Relaxed point defects in KNbSe2 (R3m)

Each is one defect in a periodic cell, named by the atoms that it adds and removes. Nearby atoms may have rearranged, and its site needn't be the most stable one. Unless it was free, the lattice is the bulk crystal's, which may come from another functional.

One interstitial Se atom (K12Nb12Se25, charge -4), loosely relaxed in r2SCAN+rVV10:
49
Lattice="10.8017 0 0 1.8003 7.2757 8.0369 5.4008 -5.197 8.0369" pbc="T T T"
Se 7.11 -0.104 1.618
Se 10.713 0.003 1.606
Se 3.431 0.334 1.716
K 9.004 -1.318 3.851
K 7.287 1.989 3.94
K 12.556 -1.11 3.953
K 10.915 2.032 3.964
K 3.663 2.289 4.084
K 5.452 -0.619 4.331
Se 11.041 4.284 6.039
Se 9.087 0.775 6.123
Se 7.351 4.049 6.215
Se 10.868 -2.199 6.322
Se 12.742 0.932 6.252
Se 7.177 -2.055 6.364
Se 14.421 -2.128 6.388
Se 3.788 4.259 6.426
Se 5.451 1.31 6.529
Nb 9.472 2.888 7.547
Nb 12.618 3.085 7.757
Nb 10.886 -0.083 7.863
Nb 7.26 0.038 7.949
Nb 10.839 6.159 7.925
Nb 12.627 -3.159 8.025
Nb 5.4 -3.106 8.015
Nb 8.985 -3.002 7.983
Nb 14.484 -0.04 7.989
Nb 3.607 6.366 8.081
Nb 5.637 3.368 8.247
Nb 6.752 6.111 8.324
Se 7.962 3.968 9.195
Se 10.945 4.04 9.419
Se 9.169 1.033 9.461
Se 12.661 1.043 9.5
Se 14.183 4.104 9.543
Se 10.851 -2.055 9.608
Se 14.423 -2.089 9.646
Se 7.195 -1.972 9.62
Se 5.489 1.129 9.686
Se 5.943 4.788 10.712
K 14.43 -0.043 11.95
K 7.504 0.142 11.928
K 10.935 0.066 11.998
K 12.559 3.008 12.007
K 8.732 3.264 11.99
K 15.893 2.741 12.465
Se 7.253 2.093 14.447
Se 10.746 2.128 14.433
Se 14.103 1.865 14.629

One interstitial Se atom (K12Nb12Se25, charge +1, atomic moments summing to 0.8 μB), relaxed in r2SCAN+rVV10:
49
Lattice="10.8017 0 0 1.8003 7.2757 8.0369 5.4008 -5.197 8.0369" pbc="T T T"
Se 3.848 -0.083 1.545
Se 6.958 -0.049 1.549
Se 1.181 0.312 1.817
Se 9.667 0.288 1.89
K 3.557 1.973 3.951
K 7.261 1.969 3.955
K 5.407 -1.133 4.078
K 10.809 2.158 4.059
K 8.851 -1.26 4.241
K 12.685 -1.217 4.238
Se 5.393 1.012 6.332
Se 3.598 4.079 6.313
Se 7.216 4.05 6.285
Se 10.787 -2.084 6.421
Se 9.021 1.005 6.359
Se 12.577 1.053 6.389
Se 10.802 4.14 6.353
Se 7.124 -2.144 6.507
Se 14.453 -2.117 6.488
Nb 7.207 6.159 7.84
Nb 5.4 3.087 7.946
Nb 3.826 6.102 7.941
Nb 9.035 -3.117 8.031
Nb 12.552 -3.093 8.024
Nb 10.788 0.004 8.013
Nb 7.201 0.056 7.987
Nb 14.385 0.057 7.992
Nb 9.007 3.086 7.958
Nb 12.594 3.144 8.008
Nb 10.589 6.152 7.974
Nb 5.368 -3.047 8.261
Se 5.399 1.068 9.613
Se 8.997 1.058 9.622
Se 12.583 1.073 9.622
Se 3.653 4.119 9.623
Se 7.203 4.124 9.554
Se 10.748 4.132 9.63
Se 10.789 -2.063 9.663
Se 7.26 -1.878 9.68
Se 14.303 -1.892 9.673
K 10.822 -0.024 12.033
K 12.619 3.146 11.973
K 7.217 0.104 12.124
K 14.404 0.065 12.061
K 5.499 3.086 12.069
K 8.937 3.067 12.066
Se 10.837 2.118 14.33
Se 14.384 2.141 14.348
Se 7.204 2.071 14.669

One interstitial Se atom (K12Nb12Se25, charge -1, atomic moments summing to 0.8 μB), relaxed in r2SCAN+rVV10:
49
Lattice="10.8017 0 0 1.8003 7.2757 8.0369 5.4008 -5.197 8.0369" pbc="T T T"
Se 3.603 -0.019 1.729
Se 7.212 -0.046 1.724
Se 10.777 -0.042 1.729
K 9.013 -1.298 4.061
K 3.608 2.084 4.067
K 7.242 2.107 4.059
K 10.786 2.123 4.067
K 5.746 -0.903 4.23
K 12.289 -0.924 4.21
Se 9.01 0.919 6.334
Se 5.389 1.042 6.398
Se 12.6 1.018 6.403
Se 3.592 4.165 6.421
Se 7.195 4.153 6.407
Se 10.801 4.168 6.412
Se 7.21 -2.232 6.46
Se 10.793 -2.221 6.47
Se 14.392 -2.16 6.455
Nb 7.192 -0.072 7.984
Nb 10.799 -0.078 8.005
Nb 14.394 -0.042 8.015
Nb 9.041 3.023 7.959
Nb 5.393 3.094 8.013
Nb 12.552 3.068 8.005
Nb 5.379 -3.188 8.095
Nb 9.002 -3.189 8.103
Nb 12.604 -3.18 8.107
Nb 3.594 6.207 8.12
Nb 7.199 6.202 8.11
Nb 10.796 6.147 8.157
Se 5.404 0.997 9.556
Se 8.994 0.959 9.596
Se 12.581 0.981 9.629
Se 7.324 4.038 9.561
Se 3.489 4.064 9.593
Se 7.184 -2.121 9.678
Se 10.797 -2.103 9.709
Se 14.402 -2.101 9.685
Se 10.774 3.991 9.707
K 5.433 4.78 11.483
K 7.272 -0.129 12.047
K 14.333 -0.112 12.06
K 10.796 0.047 12.07
Se 5.406 2.09 12.12
K 8.698 2.918 12.123
K 12.912 2.93 12.135
Se 10.8 2.039 14.499
Se 7.162 1.99 14.609
Se 14.436 1.999 14.611

One interstitial Se atom (K12Nb12Se25, charge -3, atomic moments summing to 0.9 μB), loosely relaxed in r2SCAN+rVV10:
49
Lattice="10.8017 0 0 1.8003 7.2757 8.0369 5.4008 -5.197 8.0369" pbc="T T T"
Se 7.157 -0.08 1.629
Se 10.74 0.008 1.59
Se 3.477 0.269 1.606
K 9.034 -1.284 3.863
K 12.563 -1.073 3.948
K 10.909 2.044 3.963
K 7.28 2.078 3.984
K 3.657 2.219 4.024
K 5.509 -0.616 4.309
Se 9.072 0.797 6.131
Se 10.992 4.292 6.062
Se 10.881 -2.181 6.307
Se 12.739 0.951 6.26
Se 7.296 4.128 6.338
Se 7.184 -2.05 6.361
Se 14.427 -2.117 6.376
Se 3.753 4.212 6.421
Se 5.445 1.304 6.523
Nb 9.422 2.892 7.583
Nb 12.581 3.094 7.777
Nb 9.004 -3.003 7.95
Nb 10.889 -0.076 7.859
Nb 10.824 6.196 7.942
Nb 5.405 -3.102 8.004
Nb 12.64 -3.148 8.012
Nb 7.258 0.032 7.951
Nb 14.478 -0.041 7.99
Nb 3.573 6.304 8.036
Nb 5.569 3.335 8.262
Nb 6.981 6.081 8.262
Se 7.894 3.847 9.297
Se 10.892 4.064 9.441
Se 9.163 1.011 9.464
Se 12.649 1.041 9.511
Se 14.157 4.112 9.541
Se 10.853 -2.061 9.594
Se 14.428 -2.091 9.647
Se 7.214 -1.999 9.607
Se 5.475 1.103 9.685
Se 5.919 4.835 10.726
K 7.477 0.121 11.93
K 14.394 -0.038 11.963
K 10.893 0.062 11.996
K 12.547 3.025 11.999
K 8.812 3.246 12.061
K 15.918 2.744 12.411
Se 7.232 2.095 14.433
Se 10.784 2.101 14.458
Se 14.154 1.921 14.579

K in place of one Nb atom (K13Nb11Se24, charge +2), relaxed in r2SCAN+rVV10:
48
Lattice="10.8017 0 0 1.8003 7.2757 8.0369 5.4008 -5.197 8.0369" pbc="T T T"
Se 3.55 -0.083 1.637
Se 7.252 -0.146 1.641
Se 10.788 0.019 1.625
K 3.609 2.143 3.981
K 7.218 2.089 3.964
K 10.818 2.055 4.043
K 9.089 -1.053 4.109
K 5.404 -0.99 4.078
K 12.568 -1.013 4.127
Se 10.82 -2.391 6.375
Se 14.381 -2.076 6.439
Se 5.403 1.128 6.361
Se 8.798 1.201 6.37
Se 12.805 1.178 6.368
Se 3.658 4.238 6.376
Se 7.11 4.222 6.369
Se 7.248 -2.03 6.45
Se 10.814 4.078 6.458
Nb 12.605 -3.357 8.016
Nb 9 -3.313 8.007
Nb 5.413 -3.113 8.022
Nb 7.085 0.131 8.026
Nb 14.528 0.093 8.005
Nb 5.382 3.162 8.033
Nb 8.832 3.213 8.03
Nb 12.76 3.196 8.027
Nb 7.189 6.235 8.023
Nb 10.838 6.193 8.029
Nb 3.566 6.263 8.021
K 10.786 -0.023 8.108
Se 14.376 -2.073 9.592
Se 7.242 -2.04 9.608
Se 10.812 4.089 9.625
Se 10.818 -2.48 9.68
Se 5.386 1.095 9.685
Se 12.896 1.188 9.703
Se 7.119 4.24 9.678
Se 3.637 4.251 9.679
Se 8.699 1.253 9.752
K 10.803 -0.008 11.797
K 12.612 3.028 12.045
K 14.454 -0.113 12.078
K 7.161 -0.014 12.121
K 5.382 3.135 12.086
K 9.002 3.219 12.114
Se 14.444 1.936 14.414
Se 10.766 1.975 14.396
Se 7.184 2.099 14.432

K in place of one Nb atom (K13Nb11Se24, charge -2, atomic moments summing to 1.6 μB), relaxed in r2SCAN+rVV10:
48
Lattice="10.8017 0 0 1.8003 7.2757 8.0369 5.4008 -5.197 8.0369" pbc="T T T"
Se 7.241 -0.096 1.635
Se 3.555 -0.043 1.643
Se 10.788 0.022 1.627
K 7.212 2.115 3.958
K 3.612 2.172 3.972
K 5.407 -0.954 4.075
K 9.068 -1.033 4.11
K 12.577 -0.999 4.123
K 10.813 2.051 4.063
Se 10.815 -2.33 6.321
Se 8.814 1.187 6.341
Se 12.799 1.172 6.331
Se 14.39 -2.06 6.42
Se 7.215 -2.033 6.426
Se 5.408 1.145 6.351
Se 10.814 4.104 6.444
Se 3.649 4.236 6.376
Se 7.131 4.228 6.379
Nb 8.962 -3.251 8.008
Nb 12.618 -3.284 8.007
Nb 5.4 -3.095 8.018
Nb 7.073 0.093 8.027
Nb 14.542 0.088 8.01
Nb 5.38 3.178 8.038
Nb 8.875 3.206 8.033
Nb 12.729 3.201 8.031
Nb 10.819 6.195 8.03
Nb 3.59 6.257 8.026
Nb 7.178 6.255 8.025
K 10.787 -0.009 8.078
Se 14.386 -2.064 9.61
Se 7.206 -2.049 9.629
Se 10.813 4.119 9.644
Se 10.812 -2.405 9.707
Se 5.395 1.108 9.702
Se 12.872 1.169 9.729
Se 3.628 4.246 9.692
Se 7.141 4.247 9.68
Se 8.736 1.227 9.774
K 10.813 0.002 11.824
K 12.618 3.033 12.042
K 14.456 -0.091 12.082
K 7.168 -0.016 12.107
K 5.395 3.149 12.092
K 9.007 3.215 12.109
Se 10.768 2.01 14.395
Se 14.437 1.975 14.417
Se 7.192 2.094 14.437

K in place of one Nb atom (K13Nb11Se24, charge -4), relaxed in r2SCAN+rVV10:
48
Lattice="10.8017 0 0 1.8003 7.2757 8.0369 5.4008 -5.197 8.0369" pbc="T T T"
Se 7.236 -0.071 1.628
Se 3.557 -0.03 1.644
Se 10.793 0.012 1.633
K 7.197 2.121 3.953
K 3.615 2.184 3.974
K 9.061 -1.022 4.107
K 12.587 -1.005 4.127
K 5.41 -0.947 4.072
K 10.816 2.043 4.071
Se 10.807 -2.293 6.316
Se 8.828 1.181 6.313
Se 12.771 1.163 6.309
Se 14.415 -2.076 6.394
Se 7.209 -2.032 6.419
Se 5.398 1.121 6.366
Se 10.811 4.12 6.434
Se 3.648 4.225 6.382
Se 7.142 4.217 6.379
Nb 8.964 -3.231 8.006
Nb 12.643 -3.239 8
Nb 5.404 -3.108 8.013
Nb 14.5 0.043 8.006
Nb 7.095 0.082 8.023
Nb 5.387 3.169 8.04
Nb 8.904 3.229 8.037
Nb 12.698 3.21 8.032
Nb 3.605 6.248 8.028
Nb 7.166 6.248 8.026
Nb 10.812 6.195 8.028
K 10.779 0.022 8.08
Se 7.198 -2.053 9.632
Se 14.408 -2.079 9.624
Se 10.807 -2.372 9.707
Se 5.382 1.076 9.681
Se 10.815 4.138 9.657
Se 3.628 4.232 9.692
Se 7.152 4.24 9.688
Se 8.74 1.221 9.806
Se 12.846 1.159 9.753
K 10.813 0.003 11.854
K 12.622 3.045 12.046
K 14.45 -0.093 12.079
K 7.166 -0.03 12.101
K 5.399 3.116 12.082
K 9.017 3.217 12.108
Se 10.772 2.019 14.397
Se 14.43 1.992 14.42
Se 7.201 2.077 14.431

K in place of one Nb atom (K13Nb11Se24, charge +1, atomic moments summing to 0.8 μB), relaxed in r2SCAN+rVV10:
48
Lattice="10.8017 0 0 1.8003 7.2757 8.0369 5.4008 -5.197 8.0369" pbc="T T T"
Se 3.551 -0.062 1.625
Se 7.249 -0.139 1.643
Se 10.782 0.007 1.625
K 10.811 2.041 4.048
K 3.619 2.145 3.981
K 7.219 2.093 3.964
K 9.077 -1.061 4.116
K 5.393 -0.978 4.072
K 12.572 -1.004 4.121
Se 10.828 -2.371 6.363
Se 7.21 -2.05 6.434
Se 14.374 -2.072 6.436
Se 5.423 1.127 6.367
Se 8.806 1.197 6.362
Se 12.815 1.179 6.365
Se 3.662 4.238 6.368
Se 7.114 4.224 6.368
Se 10.818 4.071 6.459
Nb 8.972 -3.261 8.01
Nb 12.598 -3.346 8.015
Nb 5.395 -3.117 8.022
Nb 7.097 0.078 8.029
Nb 14.541 0.091 8.006
Nb 5.379 3.172 8.033
Nb 8.829 3.199 8.028
Nb 12.773 3.198 8.028
Nb 3.569 6.249 8.021
Nb 7.195 6.236 8.022
Nb 10.824 6.186 8.03
K 10.784 -0.019 8.1
Se 7.207 -2.065 9.626
Se 14.37 -2.07 9.595
Se 10.814 4.082 9.625
Se 10.819 -2.454 9.688
Se 5.407 1.094 9.681
Se 12.904 1.187 9.705
Se 7.123 4.241 9.677
Se 3.64 4.252 9.688
Se 8.713 1.245 9.757
K 10.813 0.002 11.799
K 12.615 3.029 12.05
K 14.464 -0.11 12.08
K 7.164 -0.022 12.116
K 5.388 3.134 12.088
K 8.998 3.208 12.113
Se 14.443 1.942 14.411
Se 10.766 1.997 14.407
Se 7.181 2.087 14.436

K in place of one Nb atom (K13Nb11Se24, charge -1, atomic moments summing to 0.8 μB), relaxed in r2SCAN+rVV10:
48
Lattice="10.8017 0 0 1.8003 7.2757 8.0369 5.4008 -5.197 8.0369" pbc="T T T"
Se 3.555 -0.055 1.639
Se 7.243 -0.098 1.632
Se 10.794 0.021 1.627
K 7.202 2.121 3.952
K 3.613 2.164 3.976
K 5.412 -0.958 4.073
K 9.074 -1.031 4.107
K 12.576 -1.007 4.125
K 10.812 2.054 4.06
Se 10.812 -2.341 6.339
Se 8.797 1.201 6.332
Se 12.794 1.175 6.339
Se 14.401 -2.071 6.419
Se 7.23 -2.026 6.438
Se 5.399 1.139 6.36
Se 10.813 4.105 6.445
Se 3.651 4.234 6.377
Se 7.129 4.23 6.376
Nb 8.988 -3.266 8.009
Nb 12.628 -3.278 8.011
Nb 5.41 -3.101 8.02
Nb 7.083 0.119 8.028
Nb 14.518 0.076 8.007
Nb 5.385 3.176 8.037
Nb 8.873 3.221 8.034
Nb 12.729 3.197 8.03
Nb 7.177 6.249 8.026
Nb 10.825 6.197 8.032
Nb 3.585 6.257 8.026
K 10.769 0.007 8.075
Se 14.397 -2.069 9.611
Se 7.222 -2.04 9.62
Se 10.813 4.118 9.644
Se 10.808 -2.408 9.691
Se 5.382 1.102 9.691
Se 12.865 1.171 9.719
Se 3.631 4.244 9.688
Se 7.139 4.247 9.682
Se 8.719 1.242 9.779
K 10.806 0.004 11.818
K 12.62 3.034 12.043
K 14.453 -0.086 12.083
K 7.165 -0.013 12.114
K 5.396 3.137 12.087
K 9.009 3.222 12.115
Se 10.769 2 14.399
Se 14.44 1.974 14.425
Se 7.193 2.095 14.438

K in place of one Nb atom (K13Nb11Se24, charge -3, atomic moments summing to 0.8 μB), relaxed in r2SCAN+rVV10:
48
Lattice="10.8017 0 0 1.8003 7.2757 8.0369 5.4008 -5.197 8.0369" pbc="T T T"
Se 7.236 -0.092 1.632
Se 3.557 -0.04 1.645
Se 10.796 0.021 1.628
K 7.2 2.12 3.95
K 3.615 2.176 3.977
K 5.407 -0.955 4.074
K 9.065 -1.026 4.109
K 12.577 -1.004 4.125
K 10.811 2.048 4.073
Se 10.806 -2.321 6.321
Se 8.813 1.182 6.316
Se 12.791 1.162 6.33
Se 14.391 -2.061 6.414
Se 7.214 -2.036 6.424
Se 5.41 1.137 6.355
Se 10.812 4.119 6.432
Se 3.65 4.228 6.382
Se 7.143 4.221 6.376
Nb 12.621 -3.273 8.007
Nb 8.961 -3.245 8.008
Nb 5.399 -3.097 8.016
Nb 7.078 0.087 8.026
Nb 14.532 0.084 8.008
Nb 5.391 3.17 8.039
Nb 8.903 3.229 8.036
Nb 12.7 3.212 8.03
Nb 7.166 6.245 8.026
Nb 10.822 6.197 8.029
Nb 3.603 6.251 8.028
K 10.765 0.012 8.071
Se 7.204 -2.051 9.629
Se 14.391 -2.065 9.614
Se 10.802 -2.385 9.701
Se 5.397 1.098 9.696
Se 12.858 1.157 9.726
Se 10.816 4.136 9.657
Se 3.628 4.235 9.69
Se 7.152 4.239 9.686
Se 8.736 1.219 9.796
K 10.815 0.001 11.837
K 12.622 3.035 12.037
K 14.453 -0.087 12.078
K 7.173 -0.025 12.109
K 5.401 3.136 12.091
K 9.016 3.213 12.106
Se 10.771 2.012 14.397
Se 14.432 1.977 14.42
Se 7.203 2.089 14.438

K in place of one Se atom (K13Nb12Se23, charge +1), relaxed in r2SCAN+rVV10:
48
Lattice="10.8017 0 0 1.8003 7.2757 8.0369 5.4008 -5.197 8.0369" pbc="T T T"
Se 3.507 -0.019 1.576
Se 7.267 0.014 1.593
K 10.846 -0.08 2.422
K 5.411 -1.021 3.958
K 3.644 2.061 3.984
K 7.185 2.108 4.018
K 10.809 2.302 4.23
K 12.832 -1.169 4.267
K 8.771 -1.138 4.251
Se 3.623 4.136 6.33
Se 7.126 -2.123 6.416
Se 10.792 -2.087 6.382
Se 14.484 -2.113 6.415
Se 5.406 1.027 6.4
Se 8.985 1.049 6.4
Se 12.614 1.053 6.389
Se 7.204 4.165 6.402
Se 10.781 4.237 6.386
Nb 3.592 6.246 7.853
Nb 10.822 6.303 7.905
Nb 5.389 -3.217 7.954
Nb 8.96 -3.145 7.996
Nb 12.629 -3.125 7.997
Nb 7.181 -0.023 8.023
Nb 10.796 0.004 7.997
Nb 14.41 -0.014 8.014
Nb 5.387 3.132 8.004
Nb 9.01 3.15 8.015
Nb 12.591 3.184 7.988
Nb 7.197 6.244 8.013
Se 7.145 -2.18 9.649
Se 10.794 -2.093 9.603
Se 5.386 1.043 9.632
Se 9.007 1.037 9.62
Se 12.596 1.064 9.603
Se 7.196 4.162 9.635
Se 3.56 4.261 9.604
Se 10.84 4.279 9.631
Se 14.441 -2.158 9.652
K 7.239 -0.008 12.006
K 10.83 -0.01 12.015
K 14.373 0.021 12.014
K 5.406 3.091 12.014
K 9.036 3.088 12.01
K 12.621 3.123 11.997
Se 7.207 2.07 14.329
Se 10.84 2.072 14.372
Se 14.381 2.088 14.39

K in place of one Se atom (K13Nb12Se23, charge +3), loosely relaxed in r2SCAN+rVV10:
48
Lattice="10.8017 0 0 1.8003 7.2757 8.0369 5.4008 -5.197 8.0369" pbc="T T T"
Se 3.546 -0.019 1.571
Se 7.234 0.025 1.595
K 10.819 -0.082 2.08
K 5.421 -1.014 3.97
K 3.654 2.027 3.976
K 7.179 2.108 4.031
K 10.809 2.223 4.148
K 8.848 -1.103 4.183
K 12.756 -1.125 4.183
Se 3.663 4.053 6.317
Se 10.744 4.138 6.347
Se 10.796 -2.074 6.387
Se 7.193 -2.049 6.38
Se 14.422 -2.021 6.377
Se 5.416 1.029 6.414
Se 8.989 1.043 6.401
Se 12.6 1.06 6.395
Se 7.208 4.147 6.421
Nb 3.808 6.112 7.827
Nb 5.394 -2.934 7.932
Nb 10.59 6.161 7.866
Nb 8.962 -3.142 7.983
Nb 12.634 -3.122 7.982
Nb 7.201 -0.002 8.034
Nb 10.787 0.017 8.002
Nb 14.402 0.016 8.021
Nb 5.406 3.104 8.021
Nb 9.007 3.119 8.026
Nb 12.588 3.183 7.98
Nb 7.206 6.247 8.016
Se 10.796 -2.098 9.583
Se 9.002 1.037 9.646
Se 12.587 1.084 9.597
Se 3.587 4.207 9.616
Se 7.2 4.152 9.646
Se 10.804 4.224 9.639
Se 7.185 -2.115 9.66
Se 14.402 -2.112 9.653
Se 5.398 1.038 9.655
K 10.849 -0.031 12.001
K 14.354 0.018 12.009
K 12.616 3.145 11.974
K 7.234 0.029 12.104
K 5.462 3.073 12.105
K 8.976 3.072 12.092
Se 10.896 2.076 14.345
Se 14.314 2.096 14.356
Se 7.207 2.071 14.805

K in place of one Se atom (K13Nb12Se23, charge -1, atomic moments summing to 1.7 μB), relaxed in r2SCAN+rVV10:
48
Lattice="10.8017 0 0 1.8003 7.2757 8.0369 5.4008 -5.197 8.0369" pbc="T T T"
Se 3.533 -0.013 1.585
Se 7.236 0.011 1.604
K 10.817 -0.131 2.216
K 5.409 -1.04 3.975
K 3.644 2.036 3.984
K 7.198 2.098 4.023
K 8.818 -1.109 4.211
K 12.79 -1.148 4.207
K 10.832 2.226 4.171
Se 3.606 4.084 6.32
Se 7.18 -2.094 6.407
Se 10.796 -2.061 6.387
Se 14.433 -2.092 6.396
Se 5.412 1.017 6.399
Se 8.993 1.049 6.402
Se 12.615 1.033 6.396
Se 7.2 4.158 6.394
Se 10.792 4.166 6.368
Nb 3.676 6.193 7.848
Nb 10.711 6.248 7.883
Nb 5.394 -3.094 7.956
Nb 8.998 -3.114 8.008
Nb 12.605 -3.112 8.003
Nb 7.198 -0.013 8.028
Nb 10.796 0.013 8.014
Nb 14.407 -0.015 8.02
Nb 5.388 3.116 7.998
Nb 9.006 3.137 8.013
Nb 12.597 3.137 7.998
Nb 7.196 6.254 7.995
Se 10.804 -2.073 9.632
Se 5.394 1.041 9.644
Se 9.005 1.049 9.645
Se 12.602 1.047 9.631
Se 3.577 4.23 9.62
Se 7.192 4.165 9.633
Se 10.821 4.255 9.634
Se 7.171 -2.145 9.668
Se 14.428 -2.139 9.671
K 14.394 0.018 12.044
K 5.422 3.088 12.048
K 9.004 3.1 12.048
K 12.613 3.154 11.984
K 7.231 0.016 12.055
K 10.819 0.009 12.053
Se 7.201 2.08 14.421
Se 10.858 2.123 14.357
Se 14.341 2.128 14.359

K in place of one Se atom (K13Nb12Se23, charge -3), relaxed in r2SCAN+rVV10:
48
Lattice="10.8017 0 0 1.8003 7.2757 8.0369 5.4008 -5.197 8.0369" pbc="T T T"
Se 3.526 -0.019 1.592
Se 7.218 0.003 1.626
K 10.889 -0.082 2.157
K 5.408 -1.055 3.989
K 3.647 2.01 3.975
K 7.191 2.089 4.04
K 12.76 -1.178 4.182
K 8.855 -1.076 4.172
K 10.83 2.23 4.186
Se 3.607 4.052 6.303
Se 7.201 -2.08 6.398
Se 10.799 -2.053 6.4
Se 14.416 -2.081 6.371
Se 5.41 1.006 6.404
Se 12.611 1.017 6.392
Se 8.995 1.056 6.409
Se 7.195 4.153 6.392
Se 10.798 4.186 6.385
Nb 3.727 6.138 7.826
Nb 5.38 -3.04 7.942
Nb 10.658 6.296 7.884
Nb 12.638 -3.156 7.983
Nb 9.001 -3.117 8.003
Nb 7.212 -0.015 8.032
Nb 10.796 0.026 8.024
Nb 14.392 -0.037 8.027
Nb 5.373 3.101 7.999
Nb 9.012 3.138 8.018
Nb 12.614 3.115 7.993
Nb 7.184 6.271 7.983
Se 10.828 -2.089 9.627
Se 12.598 1.047 9.648
Se 3.576 4.218 9.63
Se 7.179 4.167 9.63
Se 10.825 4.289 9.625
Se 14.427 -2.15 9.696
Se 7.166 -2.146 9.674
Se 5.391 1.029 9.653
Se 9.005 1.058 9.665
K 12.586 3.176 11.973
K 7.232 0.021 12.084
K 10.816 0.008 12.078
K 14.394 0.006 12.052
K 5.433 3.072 12.064
K 8.991 3.123 12.052
Se 10.844 2.147 14.341
Se 14.306 2.128 14.316
Se 7.211 2.086 14.458

K in place of one Se atom (K13Nb12Se23, charge -2, atomic moments summing to 0.9 μB), relaxed in r2SCAN+rVV10:
48
Lattice="10.8017 0 0 1.8003 7.2757 8.0369 5.4008 -5.197 8.0369" pbc="T T T"
Se 3.525 0.003 1.595
Se 7.225 -0.007 1.612
K 10.879 -0.096 2.184
K 5.404 -1.045 3.986
K 3.654 2.029 3.988
K 7.205 2.086 4.026
K 12.782 -1.169 4.211
K 8.85 -1.098 4.172
K 10.834 2.222 4.182
Se 3.59 4.078 6.311
Se 7.204 -2.074 6.394
Se 10.807 -2.059 6.397
Se 14.439 -2.104 6.395
Se 5.411 1.014 6.403
Se 8.995 1.046 6.405
Se 12.615 1.026 6.395
Se 7.186 4.154 6.391
Se 10.776 4.167 6.367
Nb 3.696 6.189 7.848
Nb 10.668 6.243 7.874
Nb 12.624 -3.155 7.995
Nb 5.442 -3.071 7.954
Nb 9.004 -3.093 8.01
Nb 7.209 -0.013 8.032
Nb 10.8 0.018 8.018
Nb 14.407 -0.027 8.02
Nb 5.375 3.115 7.995
Nb 9.001 3.132 8.013
Nb 12.581 3.134 7.992
Nb 7.177 6.263 7.991
Se 10.83 -2.081 9.633
Se 5.392 1.041 9.645
Se 12.604 1.049 9.634
Se 3.567 4.226 9.624
Se 7.178 4.166 9.632
Se 10.809 4.268 9.624
Se 14.446 -2.154 9.679
Se 7.187 -2.136 9.684
Se 9.008 1.053 9.656
K 14.387 0.008 12.041
K 12.593 3.168 11.974
K 7.222 0.025 12.072
K 10.816 0.013 12.062
K 5.417 3.081 12.058
K 8.985 3.112 12.052
Se 10.846 2.143 14.347
Se 14.311 2.12 14.338
Se 7.191 2.08 14.442

Nb in place of one K atom (K11Nb13Se24, charge -2, atomic moments summing to 3 μB), loosely relaxed in r2SCAN+rVV10:
48
Lattice="10.8017 0 0 1.8003 7.2757 8.0369 5.4008 -5.197 8.0369" pbc="T T T"
Se 7.214 0.027 1.641
Se 10.793 0.007 1.646
Se 3.597 0.013 1.659
K 5.431 -1.021 4.044
K 9.001 -1.037 4.04
K 10.816 2.108 4.037
K 12.617 -1.044 4.054
K 3.632 2.165 4.082
K 7.183 2.18 4.067
Se 7.198 -2.103 6.386
Se 10.794 -2.089 6.407
Se 14.42 -2.096 6.382
Se 12.579 1.043 6.413
Se 5.405 1.053 6.413
Se 9.014 1.052 6.413
Se 3.676 4.202 6.421
Se 7.134 4.203 6.424
Se 10.8 4.192 6.384
Nb 5.404 -3.125 8.028
Nb 8.978 -3.14 8.015
Nb 12.621 -3.097 8.019
Nb 7.191 -0.024 8.01
Nb 14.412 -0.022 8.007
Nb 8.997 3.177 8.011
Nb 12.618 3.182 7.999
Nb 10.803 6.238 8.041
Nb 10.789 -0.033 8.084
Nb 5.398 3.122 8.072
Nb 3.606 6.23 8.072
Nb 7.197 6.227 8.078
Se 7.201 -2.089 9.655
Se 10.791 -2.141 9.671
Se 14.412 -2.078 9.657
Se 5.398 1.002 9.667
Se 8.951 1.077 9.663
Se 12.652 1.089 9.672
Se 3.591 4.148 9.7
Se 7.212 4.145 9.702
Se 10.807 4.162 9.655
Nb 10.801 -0.001 11.207
K 7.299 -0.017 12.088
K 14.312 -0.009 12.09
K 9.084 3.025 12.106
K 12.552 3.039 12.113
K 5.418 3.055 12.09
Se 10.807 2.001 14.476
Se 7.217 2.062 14.466
Se 14.396 2.073 14.471

Nb in place of one K atom (K11Nb13Se24, charge -4, atomic moments summing to 1.4 μB), loosely relaxed in r2SCAN+rVV10:
48
Lattice="10.8017 0 0 1.8003 7.2757 8.0369 5.4008 -5.197 8.0369" pbc="T T T"
Se 7.215 0.036 1.642
Se 3.595 0.029 1.669
Se 10.79 0.007 1.656
K 5.437 -1.009 4.037
K 8.993 -1.045 4.042
K 10.809 2.1 4.039
K 12.61 -1.033 4.068
K 3.639 2.18 4.076
K 7.183 2.183 4.069
Se 14.424 -2.105 6.349
Se 7.185 -2.115 6.369
Se 10.789 -2.07 6.412
Se 9.011 1.046 6.401
Se 5.402 1.058 6.402
Se 12.584 1.061 6.412
Se 3.679 4.206 6.421
Se 7.132 4.211 6.418
Se 10.803 4.187 6.382
Nb 5.393 -3.126 8.022
Nb 8.967 -3.14 8.003
Nb 12.638 -3.09 8.001
Nb 7.201 -0.051 7.99
Nb 14.403 -0.052 7.983
Nb 9.007 3.156 8.001
Nb 12.628 3.183 7.997
Nb 10.806 6.224 8.044
Nb 10.798 0.003 8.083
Nb 5.401 3.127 8.067
Nb 3.615 6.229 8.075
Nb 7.191 6.234 8.077
Se 7.196 -2.098 9.658
Se 10.811 -2.103 9.737
Se 14.403 -2.076 9.665
Se 5.4 0.979 9.651
Se 8.91 1.067 9.734
Se 12.673 1.069 9.736
Se 3.598 4.149 9.712
Se 7.222 4.144 9.698
Se 10.809 4.15 9.665
Nb 10.781 0.049 11.125
K 7.284 -0.038 12.099
K 14.324 -0.02 12.097
K 5.427 3.032 12.078
K 9.078 3.022 12.111
K 12.558 3.055 12.124
Se 10.805 2.004 14.472
Se 7.215 2.054 14.465
Se 14.399 2.068 14.462
